Relaxed point defects in Nb3Si (I-4)

Each is one defect in a periodic cell, named by the atoms that it adds and removes. Nearby atoms may have rearranged, and its site needn't be the most stable one. Unless it was free, the lattice is the bulk crystal's, which may come from another functional.

One interstitial F atom (FNb48Si16), relaxed in r2SCAN with the lattice free:
65
Lattice="0.0114 0.0057 -10.3068 -0.016 10.303 5.1477 10.3541 -0.0131 5.1419" pbc="T T T"
Nb 0.097 1.498 -9.111
Nb 2.981 2.052 -7.693
Si 0.333 2.153 -6.559
Nb 4.194 0.868 -5.233
Nb 7.163 2.26 -5.179
Nb 0.839 5.97 -5.216
Nb 2.258 3.192 -5.136
F 1.393 7.827 -4.404
Si 4.898 3.021 -3.968
Nb 0.167 1.477 -3.933
Si 2.214 10.283 -3.878
Si 8.137 0.34 -3.766
Nb 6.679 5.001 -3.799
Nb 3.732 5.319 -3.783
Nb 0.986 4.319 -2.655
Nb 2.929 1.999 -2.582
Nb 8.383 2.94 -2.604
Nb 9.348 6.002 -2.649
Nb 4.305 9.317 -2.572
Nb 6.015 1.04 -2.517
Nb 2.076 7.361 -2.505
Si 0.281 2.173 -1.391
Nb 5.041 3.688 -1.365
Nb 5.329 6.629 -1.359
Nb 1.496 10.135 -1.312
Nb 8.916 0.187 -1.236
Si 7.331 4.886 -1.208
Si 3.031 5.387 -1.18
Nb 4.259 0.876 -0.112
Nb 6.18 9.465 -0.094
Nb 7.158 2.234 -0.024
Nb 2.261 3.135 0.025
Nb 9.454 4.054 0.029
Nb 8.128 7.122 0.007
Nb 3.21 8.067 -0.009
Nb 0.874 6.152 0.066
Si 4.92 3.016 1.197
Si 5.473 7.312 1.188
Nb 10.082 8.947 1.289
Si 2.153 10.049 1.313
Si 8.207 0.294 1.377
Nb 6.656 5.006 1.355
Nb 3.719 5.311 1.366
Nb 1.015 4.321 2.517
Nb 9.323 5.97 2.493
Nb 6.034 0.998 2.625
Nb 8.353 2.902 2.568
Nb 1.984 7.414 2.568
Nb 7.43 8.344 2.57
Nb 4.306 9.33 2.606
Nb 5.052 3.694 3.791
Nb 5.362 6.639 3.784
Si 10.08 8.132 3.762
Nb 8.878 0.18 3.937
Si 3.065 5.441 3.943
Nb 1.469 10.179 3.851
Si 7.351 4.875 3.952
Nb 3.356 8.141 5.098
Nb 6.225 9.453 5.063
Nb 9.514 4.155 5.211
Nb 8.124 7.12 5.162
Nb 10.183 8.847 6.339
Si 5.502 7.296 6.35
Nb 7.414 8.342 7.75
Si 10.038 8.175 8.879
